Relaxed structures: P6/mmm LaZn5(11-21) on Fm-3m Cu(111)

2 cells of LaZn5(11-21) on 17 of Cu(111), with [1-213] along [2-31]; the film is strained by +3.2% and −2.6% in the plane and −0.1% along its normal. The learned potential PET-MAD placed the film on the substrate, for up to three pairs of terminations. DFT then relaxed up to 6 Å on each side of the interface, with the rest of the substrate held and the rest of the film rigid, and the same atoms of each slab alone.

The interface (102 Cu, 12 La and 60 Zn atoms), relaxed in r2SCAN+rVV10:
174
Lattice="-1.262 6.5574 0 -13.8817 -2.1858 0 0 0 38.4" pbc="T T F"
Cu -12.619 -1.462 7.269
Cu -10.095 -1.462 7.269
Cu -13.881 0.724 7.269
Cu -11.357 0.724 7.269
Cu -8.833 0.724 7.269
Cu -6.309 0.724 7.269
Cu -3.785 0.724 7.269
Cu -1.261 0.724 7.269
Cu -12.619 2.91 7.269
Cu -10.095 2.91 7.269
Cu -7.571 2.909 7.269
Cu -5.047 2.91 7.269
Cu -2.523 2.909 7.269
Cu -8.833 5.095 7.269
Cu -6.309 5.095 7.269
Cu -3.785 5.095 7.269
Cu -1.261 5.095 7.269
Cu -13.882 -0.734 9.297
Cu -11.358 -0.734 9.297
Cu -8.834 -0.734 9.297
Cu -6.31 -0.734 9.297
Cu -12.62 1.452 9.297
Cu -10.096 1.452 9.297
Cu -7.572 1.452 9.297
Cu -5.048 1.452 9.297
Cu -2.524 1.452 9.297
Cu -13.882 3.638 9.297
Cu -11.358 3.638 9.297
Cu -8.834 3.638 9.297
Cu -6.31 3.638 9.297
Cu -3.786 3.638 9.297
Cu -1.262 3.638 9.297
Cu -5.048 5.824 9.297
Cu -2.524 5.824 9.297
Cu -13.877 -2.184 11.329
Cu -12.615 0.002 11.329
Cu -10.091 0.002 11.329
Cu -7.567 0.002 11.329
Cu -5.043 0.002 11.329
Cu -2.519 0.002 11.329
Cu -13.877 2.188 11.329
Cu -11.353 2.188 11.329
Cu -8.829 2.188 11.329
Cu -6.305 2.188 11.329
Cu -3.781 2.188 11.329
Cu -1.257 2.188 11.329
Cu -12.615 4.374 11.329
Cu -10.091 4.374 11.329
Cu -7.567 4.374 11.329
Cu -5.043 4.374 11.329
Cu -2.519 4.374 11.329
Cu -10.094 -1.463 13.349
Cu -12.634 -1.444 13.354
Cu -13.891 0.739 13.39
Cu -8.824 0.733 13.388
Cu -6.309 0.737 13.388
Cu -3.791 0.738 13.389
Cu -1.273 0.728 13.4
Cu -11.348 0.755 13.362
Cu -12.617 2.925 13.358
Cu -10.072 2.912 13.385
Cu -7.567 2.919 13.393
Cu -5.043 2.937 13.386
Cu -2.522 2.914 13.391
Cu -8.828 5.094 13.38
Cu -6.306 5.114 13.388
Cu -3.79 5.101 13.402
Cu -1.286 5.097 13.37
Cu -11.354 -0.701 15.331
Cu -13.918 3.629 15.344
Cu -8.866 -0.763 15.388
Cu -13.889 -0.73 15.429
Cu -6.326 -0.728 15.424
Cu -12.607 1.478 15.402
Cu -5.054 1.51 15.423
Cu -11.314 3.607 15.387
Cu -6.323 3.672 15.439
Cu -5.043 5.852 15.445
Cu -10.07 1.452 15.469
Cu -7.566 1.476 15.462
Cu -2.538 1.455 15.46
Cu -8.818 3.647 15.489
Cu -3.751 3.637 15.467
Cu -1.272 3.662 15.463
Cu -2.543 5.821 15.481
Cu -12.614 4.364 17.214
Cu -7.705 -0.051 17.375
Cu -12.555 0.011 17.395
Cu -5.081 0.057 17.405
Cu -1.263 2.215 17.445
Cu -5.016 4.371 17.42
Cu -10.15 -0.038 17.501
Cu -13.808 2.205 17.473
Cu -6.304 2.277 17.529
Cu -15.092 4.325 17.483
Cu -2.507 0.014 17.6
Cu -11.334 2.197 17.561
Cu -8.844 2.194 17.593
Cu -3.785 2.19 17.576
Cu -10.14 4.347 17.553
Cu -7.585 4.438 17.614
Cu -2.512 4.384 17.699
Zn -13.743 -0.617 19.341
Zn -6.638 0.604 19.322
Zn -9.238 0.583 19.667
Zn -2.421 1.628 19.663
Zn -7.561 2.935 19.688
Zn -0.799 3.892 19.665
Zn -11.88 1.054 19.755
Zn -4.903 2.286 19.834
Zn -9.036 4.969 19.77
Zn -2.24 5.957 19.77
La -12.473 4.331 19.935
La -5.517 5.462 20.011
Zn -9.815 2.649 21.053
Zn -2.907 3.718 21.132
Zn -10.611 0.328 22.059
Zn -3.658 1.432 22.108
Zn -14.712 3.075 22.068
Zn -7.785 4.176 22.098
Zn -10.291 4.929 22.085
Zn -3.333 6.033 22.13
La -14.148 -0.163 22.232
La -7.224 0.935 22.233
Zn -12.203 2.274 22.166
Zn -5.284 3.375 22.213
Zn -12.702 4.605 23.236
Zn -5.761 5.704 23.271
Zn -9.415 -0.42 24.406
Zn -11.935 0.322 24.39
Zn -2.474 0.673 24.406
Zn -4.994 1.415 24.39
Zn -13.521 2.312 24.407
La -10.046 2.856 24.404
Zn -6.58 3.405 24.407
La -3.105 3.949 24.404
Zn -15.101 4.3 24.425
Zn -8.161 5.393 24.425
Zn -7.394 1.09 25.539
Zn -0.453 2.183 25.539
La -11.711 -1.731 26.637
Zn -8.207 -1.2 26.634
La -4.77 -0.638 26.637
Zn -1.266 -0.107 26.634
Zn -12.322 1.536 26.647
Zn -5.381 2.629 26.647
Zn -7.883 3.37 26.623
Zn -0.942 4.463 26.623
Zn -9.798 0.768 26.675
Zn -2.857 1.861 26.675
Zn -10.276 3.049 27.766
Zn -3.335 4.142 27.766
Zn -9.554 -1.243 28.82
Zn -2.614 -0.15 28.82
Zn -11.121 0.796 28.893
La -7.611 1.298 28.908
Zn -4.18 1.889 28.893
La -0.67 2.391 28.908
Zn -12.661 2.799 28.91
Zn -5.72 3.892 28.91
Zn -8.314 4.56 28.898
Zn -1.373 5.653 28.898
Zn -11.917 -1.539 30.127
Zn -4.976 -0.446 30.127
Zn -9.883 0.03 31.065
Zn -2.943 1.123 31.065
Zn -14.098 2.661 31.092
La -10.48 3.272 31.128
Zn -7.157 3.754 31.092
La -3.539 4.365 31.128
Zn -12.456 0.704 31.205
Zn -5.515 1.797 31.205
Zn -7.364 -0.666 31.261
Zn -0.423 0.427 31.261

The strained slab of P6/mmm LaZn5(11-21) alone (12 La and 60 Zn atoms), relaxed in r2SCAN+rVV10:
72
Lattice="-1.262 6.5574 0 -13.8817 -2.1858 0 0 0 25.6" pbc="T T F"
Zn -13.774 -0.495 6.758
Zn -6.833 0.598 6.758
Zn -14.517 1.838 7.336
Zn -7.575 2.931 7.336
Zn -9.355 0.434 7.379
Zn -2.414 1.528 7.378
La -12.461 4.314 7.425
Zn -8.995 4.947 7.43
La -5.52 5.408 7.425
Zn -2.054 6.04 7.43
Zn -11.866 0.982 7.48
Zn -4.925 2.075 7.48
Zn -9.886 2.647 8.502
Zn -2.946 3.74 8.502
Zn -10.653 0.323 9.72
Zn -3.712 1.416 9.72
Zn -12.246 2.31 9.732
Zn -14.718 3.142 9.706
Zn -5.306 3.403 9.731
Zn -7.778 4.235 9.706
Zn -10.331 4.923 9.652
Zn -3.39 6.016 9.652
La -14.155 -0.17 9.775
La -7.214 0.923 9.775
Zn -12.717 4.601 10.813
Zn -5.776 5.694 10.813
Zn -9.436 -0.419 11.975
Zn -11.956 0.324 11.96
Zn -2.495 0.674 11.975
Zn -5.015 1.417 11.96
Zn -13.542 2.313 11.976
La -10.067 2.858 11.973
Zn -6.601 3.406 11.976
La -3.126 3.951 11.973
Zn -15.122 4.301 11.995
Zn -8.181 5.394 11.995
Zn -7.415 1.092 13.108
Zn -0.474 2.185 13.108
La -11.732 -1.729 14.206
Zn -8.228 -1.199 14.204
La -4.791 -0.636 14.206
Zn -1.287 -0.106 14.204
Zn -9.818 0.77 14.245
Zn -12.343 1.538 14.216
Zn -2.877 1.863 14.245
Zn -5.402 2.63 14.216
Zn -7.904 3.371 14.193
Zn -0.963 4.464 14.193
Zn -10.297 3.05 15.336
Zn -3.356 4.143 15.336
Zn -9.575 -1.241 16.389
Zn -2.634 -0.148 16.389
Zn -11.142 0.798 16.462
La -7.632 1.299 16.478
Zn -4.201 1.89 16.462
La -0.691 2.392 16.478
Zn -12.681 2.8 16.48
Zn -5.741 3.893 16.48
Zn -8.335 4.561 16.467
Zn -1.394 5.654 16.467
Zn -11.938 -1.537 17.696
Zn -4.997 -0.444 17.696
Zn -9.904 0.031 18.634
Zn -2.963 1.124 18.634
Zn -14.119 2.663 18.662
La -10.501 3.273 18.698
Zn -7.178 3.756 18.662
La -3.56 4.366 18.698
Zn -7.385 -0.664 18.83
Zn -0.444 0.429 18.83
Zn -12.477 0.705 18.774
Zn -5.536 1.798 18.774

The interface (102 Cu, 12 La and 60 Zn atoms), relaxed in r2SCAN+rVV10:
174
Lattice="-1.262 6.5574 0 -13.8817 -2.1858 0 0 0 38.4" pbc="T T F"
Cu -12.619 -1.462 7.08
Cu -10.095 -1.462 7.08
Cu -13.881 0.724 7.08
Cu -11.357 0.724 7.08
Cu -8.833 0.724 7.08
Cu -6.309 0.724 7.08
Cu -3.785 0.724 7.08
Cu -1.261 0.724 7.08
Cu -12.619 2.91 7.08
Cu -10.095 2.91 7.08
Cu -7.571 2.909 7.08
Cu -5.047 2.91 7.08
Cu -2.523 2.909 7.08
Cu -8.833 5.095 7.08
Cu -6.309 5.095 7.08
Cu -3.785 5.095 7.08
Cu -1.261 5.095 7.08
Cu -13.882 -0.734 9.108
Cu -11.358 -0.734 9.108
Cu -8.834 -0.734 9.108
Cu -6.31 -0.734 9.108
Cu -12.62 1.452 9.108
Cu -10.096 1.452 9.108
Cu -7.572 1.452 9.108
Cu -5.048 1.452 9.108
Cu -2.524 1.452 9.108
Cu -13.882 3.638 9.108
Cu -11.358 3.638 9.108
Cu -8.834 3.638 9.108
Cu -6.31 3.638 9.108
Cu -3.786 3.638 9.108
Cu -1.262 3.638 9.108
Cu -5.048 5.824 9.108
Cu -2.524 5.824 9.108
Cu -13.877 -2.184 11.14
Cu -12.615 0.002 11.14
Cu -10.091 0.002 11.14
Cu -7.567 0.002 11.14
Cu -5.043 0.002 11.14
Cu -2.519 0.002 11.14
Cu -13.877 2.188 11.14
Cu -11.353 2.188 11.14
Cu -8.829 2.188 11.14
Cu -6.305 2.188 11.14
Cu -3.781 2.188 11.14
Cu -1.257 2.188 11.14
Cu -12.615 4.374 11.14
Cu -10.091 4.374 11.14
Cu -7.567 4.374 11.14
Cu -5.043 4.374 11.14
Cu -2.519 4.374 11.14
Cu -12.619 -1.464 13.202
Cu -10.091 -1.441 13.186
Cu -13.873 0.731 13.213
Cu -11.363 0.742 13.195
Cu -8.838 0.73 13.199
Cu -6.331 0.711 13.179
Cu -3.781 0.74 13.169
Cu -1.241 0.735 13.174
Cu -12.622 2.919 13.217
Cu -10.093 2.925 13.198
Cu -7.57 2.907 13.215
Cu -5.054 2.926 13.163
Cu -2.51 2.927 13.179
Cu -8.824 5.09 13.189
Cu -6.309 5.102 13.2
Cu -3.775 5.133 13.163
Cu -1.248 5.107 13.203
Cu -5.095 1.443 15.139
Cu -3.791 3.709 15.138
Cu -11.383 -0.723 15.213
Cu -8.782 -0.749 15.229
Cu -2.48 1.45 15.177
Cu -10.097 1.477 15.229
Cu -11.355 3.685 15.229
Cu -5.034 5.843 15.221
Cu -2.503 5.854 15.243
Cu -6.308 -0.753 15.273
Cu -13.876 -0.728 15.27
Cu -7.574 1.426 15.28
Cu -12.634 1.466 15.286
Cu -13.888 3.64 15.327
Cu -8.815 3.627 15.275
Cu -6.299 3.635 15.263
Cu -1.252 3.663 15.264
Cu -3.816 2.225 16.965
Cu -10.055 -0.047 17.135
Cu -4.99 0.054 17.23
Cu -11.366 2.245 17.25
Cu -2.615 4.375 17.245
Cu -2.533 0.043 17.322
Cu -6.271 2.183 17.334
Cu -1.318 2.217 17.303
Cu -12.602 4.401 17.315
Cu -10.057 4.364 17.343
Cu -7.525 4.361 17.341
Cu -5.071 4.373 17.342
Cu -12.617 0.004 17.357
Cu -0.065 0.018 17.403
Cu -8.805 2.134 17.35
Cu -7.537 -0.039 17.474
Cu -13.87 2.186 17.466
Zn -1.619 4.816 19.349
Zn -12.584 -1.658 19.394
Zn -5.783 -0.64 19.364
Zn -14.081 0.427 19.437
Zn -8.754 3.636 19.366
Zn -11.323 4.148 19.44
Zn -4.274 5.375 19.442
Zn -7.307 1.476 19.462
La -3.666 2.079 19.603
La -10.607 0.916 19.667
Zn -6.377 3.802 20.555
Zn -13.318 2.741 20.698
Zn -4.348 -0.427 21.637
Zn -11.27 -1.527 21.705
La -0.832 0.129 21.735
Zn -12.878 0.439 21.723
Zn -5.936 1.54 21.668
Zn -8.422 2.302 21.691
Zn -1.486 3.404 21.656
La -7.76 -0.99 21.765
Zn -10.925 3.088 21.794
Zn -4.004 4.204 21.77
Zn -3.518 1.877 22.848
Zn -10.446 0.761 22.886
Zn -9.958 -1.533 23.941
Zn -3.027 -0.424 23.915
Zn -12.48 -0.784 23.979
Zn -5.535 0.306 23.952
Zn -8.03 1.099 24.008
Zn -1.105 2.192 23.995
La -13.097 2.51 24.012
Zn -9.604 3.066 23.979
La -6.151 3.607 23.994
Zn -2.676 4.171 23.97
Zn -8.81 5.346 25.101
Zn -1.869 6.439 25.101
Zn -13.673 0.012 26.236
La -10.206 0.56 26.233
Zn -6.732 1.105 26.236
La -3.266 1.653 26.233
Zn -8.318 3.094 26.22
Zn -10.838 3.837 26.235
Zn -1.377 4.187 26.22
Zn -3.897 4.93 26.235
Zn -13.354 4.582 26.255
Zn -6.413 5.674 26.255
Zn -12.856 2.312 27.367
Zn -5.915 3.404 27.367
La -8.614 5.188 28.406
La -1.674 6.28 28.406
Zn -12.357 0.046 28.464
Zn -5.416 1.139 28.464
Zn -7.913 1.921 28.479
Zn -10.47 2.614 28.523
Zn -0.973 3.014 28.479
Zn -3.529 3.706 28.523
Zn -12.043 4.59 28.48
Zn -5.102 5.683 28.48
Zn -9.967 0.356 29.666
Zn -3.026 1.449 29.666
Zn -11.987 -1.264 30.71
Zn -5.047 -0.172 30.71
Zn -9.107 2.667 30.745
Zn -2.167 3.76 30.745
Zn -7.6 0.701 30.801
Zn -0.659 1.794 30.801
La -12.618 2.095 30.768
La -5.677 3.188 30.768
Zn -10.759 4.665 30.788
Zn -3.818 5.758 30.788
Zn -8.238 4.89 31.441
Zn -1.297 5.983 31.441

The strained slab of P6/mmm LaZn5(11-21) alone (12 La and 60 Zn atoms), relaxed in r2SCAN+rVV10:
72
Lattice="-1.262 6.5574 0 -13.8817 -2.1858 0 0 0 25.6" pbc="T T F"
Zn -8.702 3.597 6.731
Zn -1.764 4.687 6.733
Zn -12.557 -1.628 6.778
Zn -5.619 -0.538 6.779
Zn -14.134 0.413 6.887
La -10.634 0.995 6.862
Zn -7.194 1.506 6.888
La -3.696 2.087 6.863
Zn -11.253 4.266 6.918
Zn -4.314 5.358 6.919
Zn -13.283 2.729 7.892
Zn -6.342 3.821 7.894
Zn -11.217 -1.492 9.106
La -7.724 -0.956 9.103
Zn -4.277 -0.399 9.106
La -0.782 0.139 9.102
Zn -12.773 0.494 9.09
Zn -5.834 1.585 9.092
Zn -8.416 2.274 9.096
Zn -1.474 3.368 9.097
Zn -10.901 3.043 9.171
Zn -3.959 4.137 9.171
Zn -10.39 0.764 10.225
Zn -3.45 1.857 10.225
Zn -9.91 -1.514 11.337
Zn -2.968 -0.421 11.336
Zn -12.438 -0.744 11.37
Zn -5.497 0.349 11.37
Zn -8.007 1.099 11.405
Zn -1.067 2.192 11.405
La -13.091 2.544 11.37
Zn -9.582 3.08 11.375
La -6.149 3.637 11.369
Zn -2.641 4.173 11.376
Zn -8.778 5.357 12.494
Zn -1.837 6.45 12.494
Zn -13.64 0.023 13.629
La -10.174 0.571 13.627
Zn -6.699 1.116 13.629
La -3.233 1.664 13.627
Zn -8.286 3.105 13.613
Zn -10.805 3.848 13.629
Zn -1.345 4.198 13.613
Zn -13.322 4.593 13.648
Zn -3.865 4.941 13.629
Zn -6.381 5.685 13.648
Zn -12.824 2.322 14.76
Zn -5.883 3.415 14.76
La -8.582 5.199 15.8
La -1.641 6.291 15.8
Zn -12.325 0.057 15.857
Zn -5.384 1.15 15.857
Zn -7.881 1.932 15.872
Zn -10.438 2.625 15.916
Zn -0.94 3.025 15.872
Zn -3.497 3.717 15.916
Zn -12.01 4.601 15.873
Zn -5.069 5.694 15.873
Zn -9.935 0.367 17.059
Zn -2.994 1.46 17.059
Zn -11.955 -1.253 18.103
Zn -5.014 -0.161 18.103
Zn -9.075 2.678 18.139
Zn -2.134 3.771 18.139
Zn -7.568 0.712 18.194
Zn -0.627 1.804 18.194
La -12.585 2.106 18.161
La -5.645 3.199 18.161
Zn -10.727 4.676 18.182
Zn -3.786 5.769 18.182
Zn -8.206 4.901 18.834
Zn -1.265 5.994 18.834
